Relaxed structures: In0.3125Ga0.6875As/In0.1875Al0.8125As on In0.125Al0.875As(001)

Each layer is strained to the substrate's lattice, and an alloy is one quasirandom cell.

Bulk In0.1875Al0.8125As, strained in its (001) plane (In0.1875Al0.8125As), relaxed in r2SCAN+rVV10:
{"group": "Pmm2", "cell": {"a": 8.086, "b": 8.086, "c": 11.526}, "sites": [["Al", "1b", 0, 0.5, 0.0619], ["Al", "1c", 0.5, 0, 0.0627], ["Al", "1c", 0.5, 0, 0.563], ["Al", "1d", 0.5, 0.5, 0.0626], ["Al", "1d", 0.5, 0.5, 0.5625], ["Al", "4i", 0.2554, 0.2516, 0.8147], ["Al", "4i", 0.256, 0.2522, 0.3103], ["As", "2e", 0.2619, 0, 0.6949], ["As", "2e", 0.2635, 0, 0.1929], ["As", "2f", 0.2515, 0.5, 0.1853], ["As", "2f", 0.2634, 0.5, 0.6931], ["As", "2g", 0, 0.25, 0.4222], ["As", "2g", 0, 0.2619, 0.9302], ["As", "2h", 0.5, 0.2499, 0.9414], ["As", "2h", 0.5, 0.2513, 0.4395], ["In", "1a", 0, 0, 0.0625], ["In", "1a", 0, 0, 0.5628], ["In", "1b", 0, 0.5, 0.5627]]}

A superlattice of the two layers (20 Al, 48 As, 15 Ga and 13 In atoms), relaxed in r2SCAN:
96
Lattice="8.0865 0 0 0 8.0865 0 0 0 34.8607" pbc="T T T"
In 0.029 4.06 0.739
In 0.036 8.07 0.724
In 4.01 8.075 0.726
Ga 4.011 4.065 0.78
As 5.981 4.131 2.209
As 2.1 4.042 2.329
As 6.067 7.998 2.277
As 2.022 0.008 2.399
In 6.055 2.039 3.738
Ga 6.051 6.05 3.705
Ga 2.036 2.037 3.776
Ga 2.033 6.055 3.755
As 4.067 6.063 5.144
As 8.061 6.051 5.126
As 0.082 2.031 5.246
As 3.964 2.022 5.264
Ga 4.049 4.078 6.587
Ga 8.081 4.076 6.588
Ga 8.081 8.05 6.588
Ga 4.048 8.051 6.586
As 2.024 4.144 7.941
As 6.051 0.001 8.021
As 6.063 4.044 8.004
As 2.033 7.985 7.957
In 2.041 2.031 9.442
Ga 6.047 2.035 9.439
Ga 2.038 6.053 9.422
Ga 6.051 6.055 9.426
As 0.014 6.065 10.772
As 7.988 2.012 10.894
As 4.031 5.994 10.85
As 4.141 2.108 10.974
In 0.008 4.08 12.436
Ga 4.047 4.092 12.399
In 0.008 8.039 12.452
In 4.045 8.053 12.451
As 2.138 4.048 13.947
As 5.957 4.161 13.9
As 6.07 7.967 14.046
As 2.027 0.003 14.089
Ga 2.066 2.065 15.424
In 6.039 2.063 15.424
Ga 2.057 6.027 15.421
Ga 6.029 6.016 15.466
As 0.011 5.938 16.795
As 0.105 2.142 16.868
As 4.03 6.053 16.9
As 3.953 2.025 16.97
Al 4.023 4.055 18.327
In 0.025 8.064 18.308
Al 4.021 8.069 18.312
Al 0.028 4.058 18.355
As 6.048 4.044 19.722
As 2.046 4.063 19.774
As 2.134 8.07 19.838
As 5.957 8.085 19.787
Al 2.073 2.035 21.173
Al 6.015 2.034 21.154
Al 2.073 6.053 21.206
Al 6.014 6.052 21.158
As 8.082 2.021 22.447
As 8.075 6.065 22.46
As 4.049 2.03 22.652
As 4.056 6.056 22.665
Al 4.048 0.002 24.074
In 8.082 0.003 24.072
Al 4.047 4.04 24.07
In 8.082 4.04 24.072
As 2.12 0 25.584
As 5.965 0.001 25.59
As 2.13 4.042 25.57
As 5.955 4.042 25.576
Al 2.067 2.03 26.965
Al 6.018 2.03 26.966
Al 2.067 6.056 26.966
Al 6.018 6.056 26.967
As 8.083 2.103 28.283
As 8.084 5.984 28.288
As 4.044 2.017 28.424
As 4.043 6.07 28.429
Al 4.045 0.004 29.83
In 8.078 0.003 29.834
Al 4.045 4.04 29.812
Al 8.08 4.04 29.77
As 2.011 4.034 31.184
As 6.07 4.041 31.205
As 2.132 0.01 31.327
As 5.947 0.003 31.348
Al 2.048 6.023 32.623
Al 2.05 2.066 32.661
Al 6.03 2.065 32.677
Al 6.027 6.023 32.667
As 0.004 2.028 33.988
As 0.016 6.059 33.952
As 4.032 2.146 34.115
As 4.012 5.948 34.08
